Relaxed point defects in BaSrS2 (R-3m)

Each is one defect in a periodic cell, named by the atoms that it adds and removes. Nearby atoms may have rearranged, and its site needn't be the most stable one. Unless it was free, the lattice is the bulk crystal's, which may come from another functional.

S in place of one Sr atom (Ba12S25Sr11, charge +2), loosely relaxed in r2SCAN+rVV10:
48
Lattice="-8.7641 2.53 -7.181 -2.191 -8.8549 -7.181 -10.9551 1.265 7.181" pbc="T T T"
Sr -10.955 -3.802 -10.786
S -10.958 -6.338 -9.065
S -13.106 -2.525 -9.086
S -8.731 -2.515 -9.064
S -6.62 -6.324 -9.045
Ba -2.225 -8.774 -7.16
Ba -4.41 -5.054 -7.164
Ba -17.482 -4.993 -7.172
Ba -13.102 -5.004 -7.185
Ba -8.822 -5.017 -7.174
Ba -15.315 -1.26 -7.177
Ba -10.941 -1.229 -7.167
Ba -6.583 -1.323 -7.078
S -10.962 -3.727 -5.354
S -4.458 -7.581 -5.274
S -19.72 -3.8 -5.289
S -15.323 -3.811 -5.279
S -6.601 -3.796 -5.266
S -8.731 0.034 -5.309
S -13.146 0.051 -5.284
S -9.268 -7.477 -4.939
S -10.958 -7.011 -3.773
Sr -13.105 -2.616 -3.602
Sr -8.812 -2.598 -3.595
Sr -17.537 -2.534 -3.598
Sr -4.359 -2.531 -3.604
Sr -15.267 1.132 -3.608
Sr -10.949 1.276 -3.605
Sr -6.569 1.274 -3.609
Sr -6.544 -6.259 -3.488
Sr -15.365 -6.23 -3.522
S -2.148 -1.231 -1.957
S -8.668 -5.046 -1.855
S -10.973 -1.252 -1.906
S -6.54 -1.254 -1.913
S -15.363 -1.224 -1.88
S -13.162 2.516 -1.895
S -13.258 -5.044 -1.847
Ba -8.755 -0.102 -0.157
Ba -10.954 -3.867 -0.104
Ba -13.184 -0.042 -0.075
Ba -4.316 -0.043 -0.092
S -13.126 -2.509 1.872
S -8.762 -2.495 1.908
S -15.278 1.278 1.86
S -10.448 1.374 2.235
Sr -11.015 -1.423 3.561
S -8.774 0.359 4.891

S in place of one Sr atom (Ba12S25Sr11, charge -2), relaxed in r2SCAN+rVV10:
48
Lattice="-8.7641 2.53 -7.181 -2.191 -8.8549 -7.181 -10.9551 1.265 7.181" pbc="T T T"
Sr -10.922 -3.779 -10.75
S -10.931 -6.312 -9.07
S -8.752 -2.547 -9.063
S -6.617 -6.285 -9.046
S -13.08 -2.527 -9.041
Ba -17.525 -5.028 -7.244
Ba -10.904 -1.172 -7.19
Ba -4.43 -5.045 -7.117
Ba -6.599 -1.325 -7.11
Ba -15.261 -1.238 -7.131
Ba -13.025 -5.084 -7.024
Ba -8.854 -5.103 -6.999
S -8.476 -7.658 -5.332
S -4.307 -7.582 -5.25
S -19.689 -3.781 -5.275
S -15.316 -3.79 -5.264
S -10.904 -3.506 -5.326
S -6.574 -3.802 -5.18
S -13.102 0.042 -5.223
S -8.73 0.064 -5.245
S -11.691 -7.039 -4.838
Sr -13.099 -2.559 -3.581
Sr -17.545 -2.524 -3.583
Sr -4.338 -2.518 -3.568
Sr -10.924 1.294 -3.564
Sr -6.554 1.283 -3.573
Sr -15.355 1.362 -3.583
Sr -6.567 -6.328 -3.514
Sr -15.36 -6.235 -3.534
Sr -8.771 -2.536 -3.534
S -2.107 -1.212 -1.957
S -15.391 -1.285 -1.95
S -10.952 -1.238 -1.869
S -6.512 -1.235 -1.882
S -8.611 -4.965 -1.781
S -13.293 -4.947 -1.79
S -13.097 2.533 -1.847
S -17.481 2.347 -1.729
Ba -13.053 -7.532 -0.076
Ba -10.944 -3.827 -0.072
Ba -13.293 -0.078 -0.121
Ba -8.726 0.021 0.049
Ba -4.285 -0.002 -0.006
S -11.365 1.106 1.751
S -13.126 -2.523 1.918
S -8.752 -2.526 1.905
S -15.329 1.272 1.923
Sr -10.846 -1.223 3.606

S in place of one Sr atom (Ba12S25Sr11, charge -4), relaxed in r2SCAN+rVV10:
48
Lattice="-8.7641 2.53 -7.181 -2.191 -8.8549 -7.181 -10.9551 1.265 7.181" pbc="T T T"
Sr -10.924 -3.738 -10.77
S -10.954 -6.269 -9.068
S -6.622 -6.289 -9.127
S -13.084 -2.479 -9.065
S -8.768 -2.516 -9.091
Ba -17.5 -5.043 -7.178
Ba -10.901 -1.172 -7.203
Ba -8.818 -5.06 -7.069
Ba -4.483 -5.078 -7.141
Ba -13.105 -5.041 -7.088
Ba -6.624 -1.425 -7.058
Ba -15.284 -1.193 -7.132
S -8.168 -7.515 -5.57
S -19.722 -3.773 -5.268
S -15.319 -3.722 -5.263
S -10.952 -3.56 -5.346
S -4.264 -7.594 -5.245
S -8.795 0.031 -5.208
S -13.11 0.057 -5.245
S -6.579 -3.805 -5.121
Sr -15.326 -6.272 -3.634
Sr -17.571 -2.505 -3.611
Sr -13.139 -2.526 -3.578
Sr -4.338 -2.503 -3.579
Sr -10.96 1.301 -3.555
Sr -6.595 1.273 -3.577
Sr -15.519 1.569 -3.617
Sr -6.566 -6.316 -3.546
Sr -8.808 -2.545 -3.51
S -15.473 -1.303 -1.969
S -2.062 -1.233 -1.998
S -10.977 -1.235 -1.868
S -6.548 -1.228 -1.879
S -13.145 2.581 -1.922
S -8.607 -4.968 -1.773
S -13.327 -4.938 -1.806
S -17.461 2.272 -1.328
Ba -13.348 -0.058 -0.151
Ba -13.061 -7.534 -0.075
Ba -10.968 -3.828 -0.091
Ba -4.209 -0.054 -0.116
Ba -8.771 0.152 0.212
S -11.537 1.329 1.559
S -8.791 -2.643 1.824
S -13.169 -2.522 1.869
S -15.409 1.247 1.975
S -8.762 0.945 2.996
Sr -10.751 -0.992 3.506

S in place of one Sr atom (Ba12S25Sr11, charge +1, atomic moments summing to 0.6 μB), loosely relaxed in r2SCAN+rVV10:
48
Lattice="-8.7641 2.53 -7.181 -2.191 -8.8549 -7.181 -10.9551 1.265 7.181" pbc="T T T"
Sr -10.957 -3.796 -10.777
S -10.954 -6.326 -9.053
S -13.106 -2.513 -9.082
S -8.743 -2.532 -9.06
S -6.63 -6.301 -9.046
Ba -17.495 -4.971 -7.2
Ba -13.095 -5.003 -7.152
Ba -15.298 -1.239 -7.16
Ba -10.932 -1.194 -7.18
Ba -8.825 -5.017 -7.134
Ba -4.432 -5.036 -7.149
Ba -6.586 -1.275 -7.121
S -10.963 -3.66 -5.367
S -4.435 -7.57 -5.263
S -19.72 -3.786 -5.292
S -15.334 -3.798 -5.277
S -6.606 -3.757 -5.266
S -13.116 0.055 -5.27
S -8.73 0.064 -5.306
S -9.005 -7.578 -5.087
S -10.958 -7.409 -3.94
Sr -13.106 -2.596 -3.594
Sr -8.809 -2.572 -3.597
Sr -17.535 -2.522 -3.592
Sr -4.369 -2.509 -3.602
Sr -15.259 1.141 -3.598
Sr -10.939 1.295 -3.592
Sr -6.57 1.292 -3.604
Sr -15.36 -6.224 -3.516
Sr -6.555 -6.247 -3.497
S -17.541 2.67 -2.157
S -15.34 -1.228 -1.864
S -10.968 -1.24 -1.908
S -6.538 -1.236 -1.916
S -2.179 -1.209 -1.943
S -13.149 2.537 -1.883
S -13.285 -4.995 -1.822
S -8.635 -4.994 -1.833
Ba -10.95 -3.853 -0.11
Ba -8.756 -0.083 -0.113
Ba -13.18 -7.495 -0.011
Ba -13.147 -0.012 -0.03
Ba -4.356 0.007 -0.037
S -13.143 -2.52 1.88
S -8.765 -2.506 1.912
S -15.294 1.302 1.864
S -10.695 1.277 2.099
Sr -11.022 -1.412 3.566

S in place of one Sr atom (Ba12S25Sr11, charge -1, atomic moments summing to 0.6 μB), loosely relaxed in r2SCAN+rVV10:
48
Lattice="-8.7641 2.53 -7.181 -2.191 -8.8549 -7.181 -10.9551 1.265 7.181" pbc="T T T"
Sr -10.933 -3.792 -10.768
S -10.943 -6.321 -9.101
S -13.098 -2.513 -9.065
S -6.619 -6.294 -9.038
S -8.759 -2.587 -9.038
Ba -17.558 -5.034 -7.26
Ba -13.089 -5.026 -7.165
Ba -10.923 -1.19 -7.171
Ba -8.844 -5.106 -7.059
Ba -4.422 -5.048 -7.108
Ba -6.581 -1.309 -7.108
Ba -15.285 -1.238 -7.124
S -8.595 -7.685 -5.31
S -4.346 -7.585 -5.25
S -19.696 -3.784 -5.273
S -15.324 -3.812 -5.27
S -10.948 -3.593 -5.314
S -6.594 -3.809 -5.199
S -13.113 0.021 -5.225
S -8.739 0.026 -5.249
S -11.47 -6.66 -4.935
Sr -13.134 -2.567 -3.556
Sr -17.529 -2.531 -3.579
Sr -4.353 -2.518 -3.573
Sr -15.363 1.291 -3.552
Sr -10.93 1.279 -3.583
Sr -6.557 1.28 -3.588
Sr -6.591 -6.315 -3.531
Sr -15.381 -6.229 -3.498
Sr -8.765 -2.556 -3.533
S -15.348 -1.274 -1.894
S -10.943 -1.238 -1.864
S -6.529 -1.237 -1.887
S -2.15 -1.241 -1.934
S -13.112 2.526 -1.861
S -13.295 -4.975 -1.799
S -8.614 -4.976 -1.791
S -17.528 2.355 -1.796
Ba -13.077 -7.552 -0.073
Ba -10.944 -3.838 -0.08
Ba -13.205 -0.035 -0.06
Ba -8.706 0.017 0
Ba -4.304 -0.009 0.009
S -13.106 -2.499 1.921
S -8.771 -2.513 1.912
S -11.072 1.196 1.938
S -15.288 1.279 1.921
Sr -10.893 -1.351 3.684

S in place of one Sr atom (Ba12S25Sr11, charge -3, atomic moments summing to 0.6 μB), loosely relaxed in r2SCAN+rVV10:
48
Lattice="-8.7641 2.53 -7.181 -2.191 -8.8549 -7.181 -10.9551 1.265 7.181" pbc="T T T"
Sr -10.918 -3.752 -10.761
S -10.943 -6.288 -9.065
S -6.613 -6.29 -9.085
S -13.083 -2.507 -9.051
S -8.759 -2.53 -9.07
Ba -17.498 -5.03 -7.19
Ba -10.906 -1.176 -7.19
Ba -13.065 -5.069 -7.055
Ba -4.445 -5.047 -7.141
Ba -6.608 -1.383 -7.079
Ba -15.275 -1.207 -7.131
Ba -8.828 -5.092 -7.03
S -8.315 -7.613 -5.438
S -4.275 -7.584 -5.264
S -19.709 -3.777 -5.273
S -15.313 -3.753 -5.261
S -10.937 -3.558 -5.335
S -6.577 -3.811 -5.154
S -13.116 0.058 -5.234
S -8.761 0.052 -5.234
Sr -15.319 -6.273 -3.601
Sr -17.563 -2.512 -3.597
Sr -13.127 -2.525 -3.582
Sr -4.334 -2.51 -3.573
Sr -10.95 1.304 -3.569
Sr -6.574 1.278 -3.572
Sr -15.519 1.529 -3.631
Sr -6.552 -6.319 -3.532
Sr -8.793 -2.544 -3.522
S -15.447 -1.287 -1.975
S -2.084 -1.228 -1.972
S -10.959 -1.232 -1.875
S -6.536 -1.231 -1.882
S -13.132 2.566 -1.899
S -8.605 -4.975 -1.781
S -13.304 -4.931 -1.806
S -17.422 2.293 -1.515
Ba -13.039 -7.529 -0.102
Ba -10.95 -3.825 -0.086
Ba -13.325 -0.06 -0.148
Ba -4.241 -0.026 -0.068
Ba -8.766 0.098 0.126
S -11.451 1.226 1.626
S -8.774 -2.583 1.862
S -13.138 -2.52 1.892
S -15.38 1.26 1.954
S -9.148 1.262 2.833
Sr -10.8 -1.067 3.535

Ba in place of one S atom (Ba13S23Sr12, charge +2, atomic moments summing to 0.6 μB), relaxed in r2SCAN+rVV10:
48
Lattice="-8.7641 2.53 -7.181 -2.191 -8.8549 -7.181 -10.9551 1.265 7.181" pbc="T T T"
Sr -10.981 -3.186 -10.813
Ba -10.849 -6.261 -10.541
S -6.573 -6.341 -9.059
S -13.168 -2.461 -9.059
S -8.777 -2.52 -9.06
Ba -17.532 -5.055 -7.192
Ba -4.395 -5.054 -7.175
Ba -6.576 -1.278 -7.175
Ba -13.196 -4.99 -7.115
Ba -8.739 -5.044 -7.082
Ba -10.96 -1.256 -7.144
S -8.745 -7.602 -5.259
S -15.384 -3.823 -5.254
S -10.956 -3.77 -5.257
S -6.565 -3.789 -5.261
S -13.321 -0.101 -5.344
S -4.307 -7.642 -5.112
S -19.749 -3.809 -5.149
S -8.772 0.092 -5.112
Sr -11.45 0.978 -3.663
Sr -15.255 -6.338 -3.602
Sr -10.939 -6.315 -3.604
Sr -6.583 -6.313 -3.56
Sr -13.205 -2.608 -3.581
Sr -17.52 -2.524 -3.554
Sr -8.759 -2.542 -3.559
Sr -4.378 -2.528 -3.582
Sr -6.062 0.935 -3.628
Sr -15.434 1.254 -3.582
S -13.151 -5.074 -1.875
S -8.801 -5.081 -1.906
S -15.346 -1.268 -1.881
S -10.946 -1.286 -1.921
S -6.523 -1.322 -1.876
S -2.195 -1.267 -1.895
S -17.542 2.534 -1.875
S -13.158 2.552 -1.922
Ba -13.082 0.039 -0.07
Ba -10.951 -3.799 -0.011
Ba -6.664 -3.848 -0.018
Ba -4.377 -0.009 0.039
Ba -8.73 -0.076 0.064
S -13.141 -2.353 1.801
S -15.184 1.183 1.802
S -8.81 -2.556 1.925
S -10.909 1.292 1.88
Sr -10.925 -1.186 3.578
Ba -10.965 1.261 7.109

Ba in place of one S atom (Ba13S23Sr12, charge +4), relaxed in r2SCAN+rVV10:
48
Lattice="-8.7641 2.53 -7.181 -2.191 -8.8549 -7.181 -10.9551 1.265 7.181" pbc="T T T"
Sr -10.918 -3.152 -10.937
Ba -10.984 -6.33 -10.295
S -13.074 -2.583 -9.079
S -6.638 -6.344 -9.035
S -8.814 -2.576 -9.036
Ba -17.546 -5.058 -7.233
Ba -10.954 -1.257 -7.158
Ba -8.607 -4.969 -6.959
Ba -13.311 -4.938 -6.985
S -13.387 -0.139 -5.408
S -8.753 -7.595 -5.299
S -10.953 -3.781 -5.298
S -15.437 -3.812 -5.246
S -6.518 -3.762 -5.225
S -4.21 -7.68 -5.025
S -19.892 -3.895 -5.012
S -8.758 0.198 -5.019
Sr -11.523 0.934 -3.791
Sr -6.006 0.977 -3.753
Sr -15.257 -6.353 -3.591
Sr -10.939 -6.315 -3.608
Sr -6.556 -6.323 -3.563
Sr -13.22 -2.603 -3.581
Sr -8.755 -2.516 -3.562
Sr -4.35 -2.51 -3.583
Sr -15.437 1.238 -3.582
Sr -17.557 -2.546 -3.527
S -13.154 -5.072 -1.89
S -8.799 -5.08 -1.939
S -15.352 -1.272 -1.895
S -2.198 -1.27 -1.89
S -10.882 -1.213 -1.942
S -6.581 -1.179 -1.896
S -17.542 2.531 -1.889
S -13.06 2.57 -1.943
Ba -10.963 -3.811 -0.053
Ba -6.668 -3.85 -0.087
Ba -13.064 0.051 -0.123
Ba -15.328 -3.779 -0.022
Ba -17.51 0.001 -0.022
Ba -4.375 -0.002 0.023
Ba -8.742 -0.204 0.193
S -13.123 -2.308 1.754
S -15.137 1.176 1.757
S -10.884 1.306 1.845
S -8.828 -2.608 1.934
Sr -10.938 -1.179 3.589
Ba -10.962 1.262 7.118

Ba in place of one S atom (Ba13S23Sr12, charge -2), relaxed in r2SCAN+rVV10:
48
Lattice="-8.7641 2.53 -7.181 -2.191 -8.8549 -7.181 -10.9551 1.265 7.181" pbc="T T T"
Ba -10.96 -6.327 -14.321
Sr -10.932 -3.595 -10.821
Ba -10.964 -6.323 -9.153
S -6.521 -6.315 -9.114
S -13.167 -2.481 -9.119
S -8.73 -2.482 -9.114
Ba -17.507 -5.057 -7.195
Ba -13.108 -5.082 -7.178
Ba -8.792 -5.074 -7.161
Ba -4.401 -5.063 -7.181
Ba -10.949 -1.342 -7.196
Ba -6.585 -1.278 -7.181
S -19.716 -3.791 -5.265
S -15.336 -3.804 -5.288
S -6.574 -3.794 -5.287
S -13.201 -0.032 -5.314
S -8.739 -7.603 -5.221
S -4.352 -7.61 -5.215
S -10.954 -3.766 -5.222
S -8.768 0.037 -5.215
Sr -11.171 1.141 -3.664
Sr -15.297 -6.328 -3.587
Sr -10.952 -6.323 -3.625
Sr -6.566 -6.327 -3.59
Sr -13.166 -2.571 -3.597
Sr -17.528 -2.528 -3.587
Sr -8.764 -2.521 -3.589
Sr -4.38 -2.528 -3.6
Sr -6.39 1.186 -3.642
Sr -15.383 1.27 -3.598
S -13.145 -5.068 -1.88
S -8.769 -5.062 -1.91
S -15.333 -1.262 -1.89
S -10.98 -1.312 -1.946
S -6.542 -1.306 -1.937
S -2.211 -1.275 -1.873
S -17.536 2.537 -1.88
S -13.196 2.535 -1.947
Ba -10.942 -3.779 -0.016
Ba -6.582 -3.8 -0.031
Ba -4.446 0.045 -0.015
Ba -13.059 0.053 -0.04
Ba -8.766 0.054 -0.003
S -13.133 -2.479 1.874
S -8.771 -2.52 1.889
S -15.287 1.251 1.875
S -10.968 1.259 1.976
Sr -10.938 -1.224 3.594

Ba in place of one S atom (Ba13S23Sr12, charge -4), loosely relaxed in r2SCAN+rVV10:
48
Lattice="-8.7641 2.53 -7.181 -2.191 -8.8549 -7.181 -10.9551 1.265 7.181" pbc="T T T"
Sr -10.943 -3.62 -10.873
Ba -10.984 -6.342 -9.183
S -6.544 -6.308 -9.16
S -8.735 -2.509 -9.156
S -13.164 -2.499 -9.148
Ba -17.514 -5.063 -7.195
Ba -13.107 -5.109 -7.168
Ba -8.805 -5.082 -7.168
Ba -4.39 -5.068 -7.192
Ba -10.937 -1.327 -7.229
Ba -6.585 -1.265 -7.192
Ba -8.783 2.519 -7.164
S -19.708 -3.784 -5.272
S -15.328 -3.789 -5.286
S -6.599 -3.809 -5.299
S -13.174 -0.019 -5.328
S -8.736 -7.597 -5.216
S -4.374 -7.604 -5.236
S -10.95 -3.768 -5.214
S -8.775 0.013 -5.237
Sr -11.121 1.168 -3.669
Sr -6.418 1.19 -3.698
Sr -15.308 -6.326 -3.594
Sr -10.956 -6.326 -3.62
Sr -6.573 -6.338 -3.592
Sr -13.146 -2.568 -3.617
Sr -17.524 -2.526 -3.601
Sr -8.777 -2.523 -3.593
Sr -4.376 -2.527 -3.604
Sr -15.372 1.285 -3.623
S -10.983 -1.31 -1.951
S -6.558 -1.293 -1.964
S -13.198 2.531 -1.953
S -13.142 -5.068 -1.91
S -8.771 -5.063 -1.931
S -15.324 -1.255 -1.931
S -2.217 -1.279 -1.9
S -17.531 2.538 -1.91
Ba -10.95 -3.779 -0.013
Ba -6.582 -3.799 -0.038
Ba -13.068 0.044 -0.044
Ba -8.786 0.058 0.017
Ba -4.426 0.051 -0.045
S -13.149 -2.462 1.87
S -8.753 -2.526 1.895
S -15.279 1.231 1.873
S -10.975 1.254 1.987
Sr -10.943 -1.241 3.584

Ba in place of one S atom (Ba13S23Sr12, charge +3, atomic moments summing to 0.3 μB), relaxed in r2SCAN+rVV10:
48
Lattice="-8.7641 2.53 -7.181 -2.191 -8.8549 -7.181 -10.9551 1.265 7.181" pbc="T T T"
Sr -10.909 -3.151 -10.857
Ba -10.99 -6.341 -10.531
S -13.104 -2.547 -9.076
S -6.573 -6.337 -9.039
S -8.775 -2.523 -9.039
Ba -17.534 -5.056 -7.206
Ba -13.204 -5 -7.061
Ba -10.956 -1.258 -7.14
Ba -8.704 -5.025 -7.04
S -13.371 -0.129 -5.389
S -8.738 -7.603 -5.259
S -15.401 -3.824 -5.258
S -10.954 -3.765 -5.259
S -6.544 -3.778 -5.24
S -4.289 -7.643 -5.1
S -19.825 -3.856 -5.074
S -8.766 0.11 -5.097
Sr -11.543 0.925 -3.71
Sr -5.996 0.983 -3.674
Sr -15.247 -6.339 -3.589
Sr -10.938 -6.314 -3.6
Sr -6.581 -6.314 -3.565
Sr -13.216 -2.619 -3.582
Sr -8.759 -2.541 -3.565
Sr -4.374 -2.525 -3.578
Sr -15.45 1.25 -3.583
Sr -17.519 -2.525 -3.538
S -13.146 -5.069 -1.873
S -8.802 -5.081 -1.916
S -15.334 -1.261 -1.885
S -10.915 -1.259 -1.931
S -2.209 -1.275 -1.888
S -6.567 -1.221 -1.894
S -17.536 2.535 -1.873
S -13.12 2.564 -1.932
Ba -6.669 -3.85 -0.059
Ba -13.064 0.049 -0.085
Ba -15.335 -3.774 0.002
Ba -10.955 -3.802 -0.025
Ba -17.51 -0.008 0.003
Ba -4.377 -0.003 0.041
Ba -8.742 -0.08 0.119
S -13.127 -2.328 1.788
S -15.154 1.182 1.789
S -8.821 -2.571 1.923
S -10.91 1.291 1.9
Sr -10.922 -1.178 3.592
Ba -10.967 1.259 7.088

Ba in place of one S atom (Ba13S23Sr12, charge +1, atomic moments summing to 0.9 μB), relaxed in r2SCAN+rVV10:
48
Lattice="-8.7641 2.53 -7.181 -2.191 -8.8549 -7.181 -10.9551 1.265 7.181" pbc="T T T"
Sr -10.926 -3.266 -10.763
Ba -10.993 -6.354 -10.637
S -13.157 -2.472 -9.064
S -6.465 -6.338 -9.044
S -8.727 -2.436 -9.046
Ba -17.551 -5.045 -7.171
Ba -13.194 -5.028 -7.163
Ba -8.707 -5.027 -7.146
Ba -10.959 -1.255 -7.138
S -8.76 -7.587 -5.284
S -15.378 -3.821 -5.267
S -10.952 -3.792 -5.285
S -6.554 -3.784 -5.26
S -13.303 -0.09 -5.327
S -4.361 -7.582 -5.17
S -8.75 0.012 -5.177
S -19.755 -3.811 -5.145
Sr -15.251 -6.331 -3.596
Sr -10.933 -6.311 -3.613
Sr -6.586 -6.314 -3.571
Sr -13.199 -2.623 -3.593
Sr -8.762 -2.544 -3.571
Sr -4.373 -2.526 -3.573
Sr -11.461 0.975 -3.562
Sr -6.093 1.026 -3.573
Sr -15.446 1.268 -3.594
Sr -17.524 -2.526 -3.548
S -13.132 -5.085 -1.879
S -8.791 -5.074 -1.905
S -10.994 -1.365 -1.911
S -15.331 -1.26 -1.894
S -6.526 -1.303 -1.882
S -2.195 -1.266 -1.892
S -17.545 2.554 -1.878
S -13.255 2.552 -1.911
Ba -15.319 -3.773 0.023
Ba -10.951 -3.816 0.01
Ba -6.646 -3.836 -0.015
Ba -8.76 -0.051 0.015
Ba -17.504 0.004 0.023
Ba -13.09 0.032 -0.043
Ba -4.374 -0.007 0.046
S -13.119 -2.378 1.849
S -15.193 1.213 1.848
S -8.806 -2.55 1.913
S -10.908 1.293 1.893
Sr -10.919 -1.188 3.584
Ba -10.968 1.26 7.12

Ba in place of one S atom (Ba13S23Sr12, charge -1, atomic moments summing to 1 μB), relaxed in r2SCAN+rVV10:
48
Lattice="-8.7641 2.53 -7.181 -2.191 -8.8549 -7.181 -10.9551 1.265 7.181" pbc="T T T"
Sr -10.611 -3.364 -10.996
Ba -12.189 -5.592 -9.569
S -13.094 -2.624 -9.174
S -8.65 -2.453 -9.092
S -6.577 -6.336 -9.048
Ba -17.462 -5.081 -7.184
Ba -4.375 -5.058 -7.173
Ba -8.782 -5.037 -7.161
Ba -10.931 -1.41 -7.229
Ba -8.728 2.478 -7.15
Ba -13.259 -4.997 -6.725
S -13.265 -0.157 -5.386
S -4.323 -7.674 -5.265
S -8.745 -7.612 -5.28
S -19.642 -3.781 -5.291
S -6.54 -3.798 -5.264
S -8.744 -0.043 -5.257
S -15.415 -3.774 -5.122
S -10.929 -3.772 -5.14
Sr -11.181 0.813 -3.87
Sr -6.618 -6.311 -3.654
Sr -10.92 -6.345 -3.564
Sr -8.715 -2.563 -3.585
Sr -4.352 -2.531 -3.597
Sr -15.343 1.245 -3.615
Sr -6.44 1.213 -3.64
Sr -15.339 -6.368 -3.493
Sr -13.168 -2.594 -3.517
Sr -17.496 -2.509 -3.534
S -13.029 2.552 -1.991
S -13.133 -5.099 -1.855
S -8.737 -5.113 -1.929
S -10.934 -1.327 -1.928
S -6.553 -1.291 -1.909
S -2.179 -1.324 -1.867
S -15.283 -1.244 -1.874
S -17.459 2.522 -1.879
Ba -10.892 -3.791 -0.052
Ba -6.607 -3.862 -0.046
Ba -17.47 -0.008 0.029
Ba -8.781 -0.007 0.023
Ba -4.386 -0.03 -0.01
Ba -13.029 0.106 -0.05
S -13.086 -2.363 1.793
S -8.744 -2.536 1.905
S -15.262 1.261 1.907
S -10.949 1.249 2.046
Sr -10.878 -1.206 3.621

Sr in place of one S atom (Ba12S23Sr13, charge +2), relaxed in r2SCAN+rVV10:
48
Lattice="-8.7641 2.53 -7.181 -2.191 -8.8549 -7.181 -10.9551 1.265 7.181" pbc="T T T"
Sr -10.979 -6.334 -10.883
Sr -10.909 -3.206 -10.7
S -6.478 -6.336 -9.008
S -13.153 -2.479 -9.041
S -8.726 -2.439 -9.008
Ba -17.552 -5.047 -7.158
Ba -13.16 -5.029 -7.156
Ba -15.421 -1.312 -7.176
Ba -8.737 -5.043 -7.127
Ba -4.359 -5.034 -7.14
Ba -6.54 -1.256 -7.14
Ba -10.956 -1.236 -7.107
S -8.747 -7.594 -5.269
S -15.385 -3.829 -5.254
S -10.951 -3.776 -5.269
S -13.311 -0.094 -5.314
S -6.556 -3.784 -5.25
S -4.309 -7.632 -5.114
S -19.807 -3.842 -5.093
S -8.764 0.088 -5.111
Sr -15.245 -6.329 -3.589
Sr -10.928 -6.308 -3.6
Sr -6.598 -6.31 -3.552
Sr -13.205 -2.622 -3.575
Sr -8.764 -2.557 -3.55
Sr -4.382 -2.53 -3.564
Sr -15.447 1.262 -3.576
Sr -17.508 -2.518 -3.518
Sr -11.49 0.957 -3.535
Sr -6.046 1.01 -3.519
S -13.136 -5.069 -1.874
S -8.795 -5.077 -1.888
S -10.972 -1.351 -1.888
S -15.332 -1.26 -1.867
S -6.532 -1.296 -1.86
S -2.208 -1.274 -1.892
S -17.532 2.546 -1.873
S -13.231 2.563 -1.889
Ba -10.956 -3.82 0.021
Ba -13.089 0.035 -0.022
Ba -8.746 -0.028 0.026
Ba -4.359 -0.013 0.074
S -8.817 -2.553 1.927
S -13.12 -2.381 1.858
S -15.197 1.216 1.859
S -10.904 1.297 1.901
Sr -10.912 -1.179 3.591
Ba -10.971 1.258 7.04

Sr in place of one S atom (Ba12S23Sr13, charge +4), loosely relaxed in r2SCAN+rVV10:
48
Lattice="-8.7641 2.53 -7.181 -2.191 -8.8549 -7.181 -10.9551 1.265 7.181" pbc="T T T"
Sr -10.912 -3.153 -10.842
Sr -10.988 -6.321 -10.692
S -6.593 -6.343 -9.003
S -13.088 -2.561 -9.042
S -8.789 -2.534 -9.002
Ba -17.555 -5.052 -7.202
Ba -10.958 -1.245 -7.124
Ba -13.27 -4.963 -7.005
Ba -8.634 -4.985 -6.984
S -13.367 -0.127 -5.367
S -8.749 -7.594 -5.283
S -10.949 -3.777 -5.282
S -15.418 -3.82 -5.24
S -6.53 -3.765 -5.226
S -4.222 -7.676 -5.04
S -19.892 -3.889 -5.007
S -8.765 0.196 -5.021
Sr -11.523 0.928 -3.691
Sr -6.016 0.986 -3.654
Sr -15.251 -6.347 -3.572
Sr -10.933 -6.311 -3.6
Sr -13.218 -2.6 -3.564
Sr -4.362 -2.521 -3.562
Sr -15.432 1.237 -3.565
Sr -6.559 -6.316 -3.544
Sr -17.543 -2.539 -3.506
Sr -8.754 -2.523 -3.538
S -13.147 -5.058 -1.879
S -8.798 -5.08 -1.911
S -15.348 -1.269 -1.866
S -10.903 -1.257 -1.901
S -2.205 -1.275 -1.882
S -6.566 -1.21 -1.863
S -17.525 2.53 -1.881
S -13.101 2.577 -1.907
Ba -6.666 -3.85 -0.05
Ba -13.07 0.049 -0.079
Ba -15.316 -3.778 0.008
Ba -10.962 -3.823 -0.021
Ba -17.501 0.012 0.005
Ba -4.367 -0.011 0.055
Ba -8.744 -0.156 0.167
S -13.119 -2.329 1.798
S -15.159 1.192 1.807
S -8.825 -2.587 1.94
S -10.887 1.305 1.865
Sr -10.93 -1.174 3.605
Ba -10.958 1.263 7.038

Sr in place of one S atom (Ba12S23Sr13, charge +3, atomic moments summing to 0.2 μB), loosely relaxed in r2SCAN+rVV10:
48
Lattice="-8.7641 2.53 -7.181 -2.191 -8.8549 -7.181 -10.9551 1.265 7.181" pbc="T T T"
Sr -10.976 -6.33 -10.775
Sr -10.915 -3.183 -10.765
S -6.53 -6.337 -9.007
S -13.125 -2.511 -9.038
S -8.753 -2.485 -9.007
Ba -17.552 -5.048 -7.178
Ba -13.181 -5.02 -7.103
Ba -8.723 -5.036 -7.079
Ba -10.955 -1.24 -7.117
S -8.742 -7.598 -5.27
S -15.383 -3.832 -5.26
S -10.951 -3.769 -5.269
S -6.558 -3.785 -5.251
S -13.335 -0.109 -5.335
S -4.264 -7.655 -5.068
S -8.764 0.139 -5.063
S -19.845 -3.864 -5.045
Sr -15.244 -6.336 -3.581
Sr -10.931 -6.31 -3.604
Sr -13.214 -2.615 -3.567
Sr -4.379 -2.527 -3.565
Sr -11.503 0.948 -3.605
Sr -6.03 0.996 -3.582
Sr -15.444 1.25 -3.568
Sr -6.583 -6.311 -3.544
Sr -17.515 -2.522 -3.524
Sr -8.759 -2.544 -3.543
S -13.139 -5.065 -1.873
S -8.802 -5.08 -1.895
S -15.34 -1.265 -1.863
S -10.94 -1.307 -1.893
S -6.547 -1.257 -1.856
S -2.206 -1.273 -1.884
S -17.529 2.541 -1.873
S -13.174 2.567 -1.895
Ba -15.314 -3.773 0.022
Ba -10.958 -3.82 0.002
Ba -6.664 -3.847 -0.02
Ba -17.499 0.011 0.022
Ba -13.084 0.039 -0.049
Ba -8.749 -0.049 0.077
Ba -4.361 -0.01 0.064
S -13.121 -2.359 1.834
S -15.181 1.204 1.836
S -8.82 -2.55 1.92
S -10.904 1.296 1.89
Sr -10.918 -1.176 3.6
Ba -10.962 1.262 7.037
